Relaxed surfaces of In2Ta4O11 (R-3c)

Miller indices refer to the conventional cell with roughly a = 6.3 Å, c = 37.3 Å. A slab's termination, or an adsorbate's site, needn't be the most stable one. Unless it was free, the lattice is the bulk crystal's, which may come from another functional.

A (10-14) slab (12 In, 66 O and 24 Ta atoms), relaxed in r2SCAN:
102
Lattice="6.3245 0 0 0 14.3707 0 0 0 30.6585" pbc="T T F"
In 0.158 3.553 6.575
In 6.166 10.738 6.575
O 2.179 2.921 7.354
O 4.146 10.107 7.354
O 0.078 3.152 8.85
O 6.246 10.338 8.85
Ta 2.001 2.638 9.133
Ta 4.323 9.824 9.133
O 1.555 0.843 9.56
O 3.856 3.036 9.622
O 4.769 8.029 9.56
O 2.468 10.222 9.622
O 5.687 5.479 9.907
O 0.638 12.664 9.907
Ta 5.425 3.644 10.489
Ta 0.9 10.83 10.489
O 1.598 3.788 10.705
Ta 6.096 7.139 10.745
O 4.727 10.973 10.705
Ta 0.229 14.324 10.745
O 5.824 1.763 11.072
O 0.5 8.949 11.072
O 1.465 6.413 11.415
O 4.86 13.599 11.415
O 3.918 4.424 11.918
O 2.406 11.609 11.918
In 3.437 1.069 12.108
In 2.888 8.254 12.108
O 5.178 6.908 12.311
O 1.147 14.093 12.311
O 6.247 4.195 12.379
Ta 1.953 4.699 12.365
O 0.078 11.381 12.379
Ta 4.372 11.884 12.365
Ta 5.062 5.326 13.617
O 3.09 5.879 13.588
Ta 1.262 12.511 13.617
O 3.234 13.064 13.588
In 0.069 1.894 13.73
O 2.143 3.209 13.671
In 6.256 9.079 13.73
O 4.182 10.394 13.671
O 0.71 5.697 14.118
O 5.615 12.882 14.118
O 4.741 3.684 14.556
O 1.584 10.87 14.556
O 3.764 1.012 14.682
O 2.561 8.198 14.682
Ta 3.162 2.783 15.329
Ta 2.178 6.376 15.329
O 4.757 6.376 15.329
Ta 3.162 9.969 15.329
O 1.568 13.561 15.329
Ta 4.146 13.561 15.329
O 2.561 4.555 15.977
O 3.764 11.74 15.977
O 1.584 1.882 16.102
O 4.741 9.068 16.102
O 0.71 7.055 16.54
O 5.615 14.24 16.54
In 6.256 3.673 16.928
In 0.069 10.858 16.928
Ta 1.262 0.241 17.041
O 4.182 2.358 16.988
Ta 5.062 7.426 17.041
O 2.143 9.543 16.988
O 3.09 6.873 17.071
O 3.234 14.059 17.071
Ta 4.372 0.868 18.293
O 0.078 1.372 18.279
O 5.178 5.845 18.348
Ta 1.953 8.053 18.293
O 6.247 8.557 18.279
O 1.147 13.03 18.348
In 2.888 4.498 18.55
In 3.437 11.683 18.55
O 2.406 1.143 18.741
O 3.918 8.328 18.741
O 1.465 6.339 19.243
O 4.86 13.524 19.243
O 0.5 3.804 19.586
O 5.824 10.989 19.586
Ta 6.096 5.614 19.913
Ta 0.229 12.799 19.913
O 4.727 1.779 19.954
O 1.598 8.965 19.954
Ta 0.9 1.922 20.169
Ta 5.425 9.108 20.169
O 0.638 0.088 20.752
O 5.687 7.273 20.752
O 2.468 2.53 21.036
O 3.856 9.716 21.036
O 4.769 4.724 21.099
O 1.555 11.909 21.099
Ta 4.323 2.929 21.526
Ta 2.001 10.114 21.526
O 6.246 2.414 21.809
O 0.078 9.6 21.809
O 4.146 2.645 23.304
O 2.179 9.831 23.304
In 6.166 2.014 24.083
In 0.158 9.2 24.083

A (11-20) slab (16 In, 88 O and 32 Ta atoms), relaxed in r2SCAN:
136
Lattice="10.9544 0 0 3.6515 12.3767 0 0 0 27.5887" pbc="T T F"
In 7.44 0.136 6.89
In 10.817 6.052 6.89
O 6.114 1.973 7.013
O 12.143 4.215 7.013
In 3.503 7.509 7.241
In 7.452 11.056 7.241
O 3.651 3.094 7.698
O 1.204 1.176 7.834
O 6.099 5.012 7.834
O 12.483 8.468 7.955
O 9.425 10.097 7.955
O 9.476 1.368 8.069
O 8.781 4.82 8.069
Ta 1.806 2.945 8.154
Ta 5.497 3.243 8.154
Ta 9.129 3.094 8.773
Ta 10.968 0.075 9.02
Ta 7.289 6.114 9.02
O 3.867 8.827 9.049
O 7.088 9.738 9.049
O 7.262 2.773 9.157
O 10.996 3.416 9.157
O 8.642 7.469 9.276
O 13.266 11.096 9.276
O 5.961 7.375 9.408
O 4.994 11.191 9.408
Ta 12.822 9.118 9.589
Ta 9.087 9.447 9.589
Ta 5.477 9.283 10.011
O 2.254 3.071 10.067
O 5.049 3.118 10.067
O 10.954 9.283 10.086
O 11.094 1.107 10.527
O 7.164 5.081 10.527
O 13 7.4 10.529
O 8.909 11.165 10.529
O 9.129 3.094 10.716
O 6.739 1.185 11.236
Ta 7.022 3.005 11.186
Ta 11.236 3.184 11.186
O 11.519 5.003 11.236
O 6.713 8.993 11.547
O 4.242 9.572 11.547
O 3.989 1.159 11.631
Ta 3.651 3.094 11.623
O 3.314 5.03 11.631
Ta 1.897 6.307 12.07
O 9.207 8.864 12.136
O 12.701 9.701 12.136
Ta 9.057 12.258 12.07
In 9.211 6.32 12.15
In 12.698 12.245 12.15
O 1.786 2.638 12.331
O 5.517 3.55 12.331
In 5.47 6.294 12.264
In 5.485 12.271 12.264
O 11.311 7.386 12.748
O 10.598 11.179 12.748
O 7.795 3.081 12.995
O 10.462 3.107 12.995
O 3.101 7.41 13.105
Ta 10.954 9.283 13.084
O 7.853 11.155 13.105
Ta 7.541 9.163 13.245
Ta 3.414 9.402 13.245
O 5.724 1.151 13.742
O 3.651 3.094 13.706
O 1.579 5.037 13.742
O 7.549 7.34 13.847
O 3.405 11.225 13.847
O 5.477 9.283 13.883
Ta 5.715 2.974 14.344
Ta 1.588 3.214 14.344
O 1.275 1.222 14.483
Ta 9.129 3.094 14.504
O 6.027 4.966 14.483
O 9.621 9.27 14.593
O 12.288 9.295 14.593
O 9.486 1.198 14.841
O 8.772 4.991 14.841
In 3.644 0.106 15.325
In 3.659 6.083 15.325
O 3.611 8.827 15.258
O 7.343 9.738 15.258
In 7.385 0.131 15.439
In 10.873 6.057 15.439
Ta 0.071 0.119 15.518
O 7.382 2.676 15.453
O 10.876 3.513 15.453
Ta 7.232 6.069 15.518
O 4.887 2.804 16.041
O 2.416 3.384 16.041
O 5.814 7.347 15.957
Ta 5.477 9.283 15.965
O 5.14 11.218 15.957
O 8.564 7.373 16.353
Ta 8.847 9.193 16.402
Ta 13.061 9.372 16.402
O 13.344 11.192 16.353
O 10.954 9.283 16.873
O 11.175 1.211 17.059
O 7.083 4.977 17.059
O 12.919 7.296 17.062
O 8.989 11.269 17.062
O 9.129 3.094 17.502
O 4.079 9.259 17.522
O 6.875 9.306 17.522
Ta 3.651 3.094 17.577
Ta 10.996 2.929 17.999
Ta 7.261 3.259 17.999
O 4.135 1.186 18.181
O 3.168 5.002 18.181
O 6.817 1.28 18.313
O 11.441 4.908 18.313
O 9.088 8.961 18.432
O 12.821 9.604 18.432
O 2.041 2.639 18.54
O 5.262 3.55 18.54
Ta 12.794 6.263 18.569
Ta 9.115 12.302 18.569
Ta 10.954 9.283 18.816
Ta 3.632 9.133 19.435
Ta 7.323 9.432 19.435
O 11.302 7.556 19.52
O 10.607 11.009 19.52
O 10.658 2.28 19.634
O 7.6 3.909 19.634
O 3.03 7.364 19.755
O 7.924 11.201 19.755
O 5.477 9.283 19.891
In 1.677 1.321 20.348
In 5.626 4.867 20.348
O 7.94 8.162 20.576
O 13.969 10.403 20.576
In 9.266 6.325 20.699
In 12.643 12.24 20.699

A (01-12) slab (8 In, 44 O and 16 Ta atoms), relaxed in r2SCAN with the first 28 atoms held:
68
Lattice="6.3245 0 0 0 12.9041 0 0 0 27.1263" pbc="T T F"
Ta 5.189 1.458 11.677
Ta 4.297 7.91 11.677
O 5.305 3.415 11.763
O 4.182 9.867 11.763
O 3.162 1.788 11.921
O 0 8.24 11.921
O 0.769 1.278 12.286
O 2.393 7.73 12.286
In 3.162 4.418 12.697
O 0.541 5.625 12.703
In 0 10.87 12.697
O 2.621 12.077 12.703
Ta 2.27 0.901 13.563
O 4.787 0.901 13.563
Ta 0.892 7.353 13.563
O 4.7 7.353 13.563
O 2.621 2.63 14.423
In 0 3.836 14.429
O 0.541 9.082 14.423
In 3.162 10.289 14.429
O 0.769 0.524 14.84
O 2.393 6.976 14.84
O 3.162 0.014 15.205
O 0 6.466 15.205
Ta 5.189 0.345 15.449
O 4.182 4.84 15.363
Ta 4.297 6.797 15.449
O 5.305 11.292 15.363
O 4.276 8.567 6.962
O 1.74 8.901 8.406
Ta 3.768 8.984 8.559
In 5.661 12.493 8.56
In 2.955 4.56 8.746
O 2.826 2.272 8.967
O 3.805 10.851 9.09
O 5.491 8.556 9.617
O 6.202 1.681 9.943
O 0.821 6.327 9.93
O 3.133 7.757 10.022
Ta 1.072 8.309 10.053
O 1.977 12.758 10.149
Ta 1.773 1.765 10.344
O 1.464 3.779 10.697
O 1.63 10.083 10.798
Ta 3.084 11.353 10.869
O 4.654 12.685 10.874
Ta 6.324 5.031 11.05
O 4.68 6.012 11.1
O 4.806 2.243 16.026
Ta 3.163 3.223 16.077
O 4.832 8.474 16.252
Ta 0.078 9.805 16.257
O 1.532 11.076 16.328
O 1.699 4.476 16.429
Ta 1.389 6.49 16.782
O 1.185 8.4 16.977
O 0.029 0.497 17.105
Ta 2.091 12.849 17.073
O 2.341 1.928 17.196
O 3.285 6.573 17.183
O 3.996 12.603 17.509
O 5.682 10.307 18.036
O 0.336 5.982 18.159
In 0.207 3.694 18.38
In 3.825 8.666 18.566
Ta 5.719 12.174 18.567
O 1.422 12.258 18.72
O 5.211 12.592 20.164

A (11-26) slab (16 In, 88 O and 32 Ta atoms), relaxed in r2SCAN:
136
Lattice="10.9544 0 0 3.6515 13.899 0 0 0 26.9297" pbc="T T F"
In 6.319 9.084 6.977
In 5.652 0.481 7.483
O 3.755 4.997 7.712
O 5.46 2.642 7.861
O 9.048 3.78 7.862
O 4.588 8.015 7.934
O 11.61 5.232 8.041
O 6.72 5.427 8.08
In 10.487 7.973 8.244
O 2.146 2.824 8.282
O 5.307 10.603 8.42
O 13.443 12.966 8.398
In 8.765 1.291 8.494
Ta 5.283 4.271 8.591
O 9.085 9.68 8.646
O 10.89 11.963 8.59
O 13.233 9.952 8.723
Ta 2.163 4.863 8.823
Ta 8.282 4.8 9.077
Ta 3.334 8.433 9.129
O 5.391 13.617 9.133
O 7.601 11.918 9.312
O 2.421 6.798 9.421
Ta 12.632 11.728 9.389
Ta 1.725 1.556 9.526
Ta 9.383 11.168 9.625
Ta 5.735 11.724 9.726
O 9.02 6.416 9.917
O 6.764 3.915 10.048
O 11.038 2.114 10.235
O 4.153 4.27 10.189
O 11.123 10.49 10.512
O 9.097 3.746 10.582
O 1.71 4.224 10.693
O 3.794 11.494 10.663
O 9.625 13.11 10.707
O 3.075 1.778 10.761
O 4.055 8.761 10.825
O 12.395 12.916 10.95
O 7.598 1.537 11.303
O 6.183 10.647 11.293
O 8.836 10.508 11.441
Ta 10.818 3.542 11.651
O 10.434 8.168 11.699
Ta 3.43 3.515 11.844
Ta 7.506 3.354 11.888
In 5.5 6.745 11.908
Ta 9.131 6.78 11.856
In 7.439 13.578 11.924
O 10.656 5.407 11.992
In 12.714 6.851 11.99
O 7.671 8.027 11.963
In 3.589 13.615 11.977
Ta 10.884 13.63 11.96
Ta 3.816 10.215 12.226
O 12.899 10.156 12.226
O 5.473 3.232 12.293
O 7.84 5.264 12.379
Ta 10.853 10.052 12.37
Ta 7.371 9.864 12.699
O 1.318 2.923 12.799
O 9.469 2.919 12.857
O 10.768 11.88 12.93
O 3.357 4.961 13.019
O 5.722 0.518 13.118
O 5.462 9.167 13.092
O 3.575 2.169 13.299
O 4.188 11.689 13.376
O 8.592 0.281 13.554
O 9.205 9.801 13.631
O 7.318 2.803 13.837
O 7.058 11.452 13.812
O 9.423 7.009 13.91
O 2.012 0.09 14
O 11.462 9.047 14.13
O 3.311 9.051 14.073
Ta 5.409 2.106 14.231
Ta 1.928 1.917 14.56
O 4.94 6.706 14.551
O 7.307 8.738 14.637
Ta 8.964 1.755 14.703
O 10.836 1.813 14.704
In 11.021 5.119 14.94
O 2.124 6.562 14.938
O 5.109 3.943 14.967
In 7.28 5.224 15.021
Ta 5.274 8.616 15.042
Ta 5.548 12.239 14.97
In 8.993 12.291 15.006
In 12.843 12.254 14.953
Ta 3.649 5.189 15.074
Ta 9.35 8.454 15.086
O 2.346 3.802 15.23
Ta 12.916 8.428 15.279
O 3.944 1.462 15.489
O 6.597 1.323 15.637
O 5.182 10.433 15.627
O 4.036 12.952 15.98
O 8.725 3.208 16.105
O 11.07 7.746 16.236
O 9.706 10.191 16.169
O 6.807 12.759 16.223
O 8.986 0.475 16.267
O 3.683 8.224 16.348
O 1.657 1.479 16.418
O 8.628 7.7 16.741
O 12.697 9.855 16.695
O 6.016 8.054 16.882
O 3.76 5.554 17.012
Ta 7.045 0.246 17.204
Ta 3.397 0.801 17.304
Ta 11.055 10.414 17.404
Ta 0.148 0.242 17.541
O 10.359 5.171 17.509
O 5.179 0.052 17.618
Ta 9.447 3.537 17.801
O 11.041 12.252 17.796
Ta 4.498 7.169 17.853
Ta 10.618 7.107 18.107
O 10.501 2.018 18.207
O 1.89 0.007 18.34
O 3.695 2.289 18.284
Ta 7.497 7.699 18.338
In 4.015 10.679 18.436
O 7.473 1.367 18.51
O 13.943 12.903 18.532
O 10.634 9.146 18.648
In 2.293 3.997 18.686
O 6.06 6.543 18.85
O 12.124 6.738 18.889
O 8.192 3.955 18.996
O 3.732 8.19 19.067
O 7.32 9.328 19.069
O 9.025 6.973 19.218
In 7.128 11.489 19.446
In 6.461 2.885 19.952
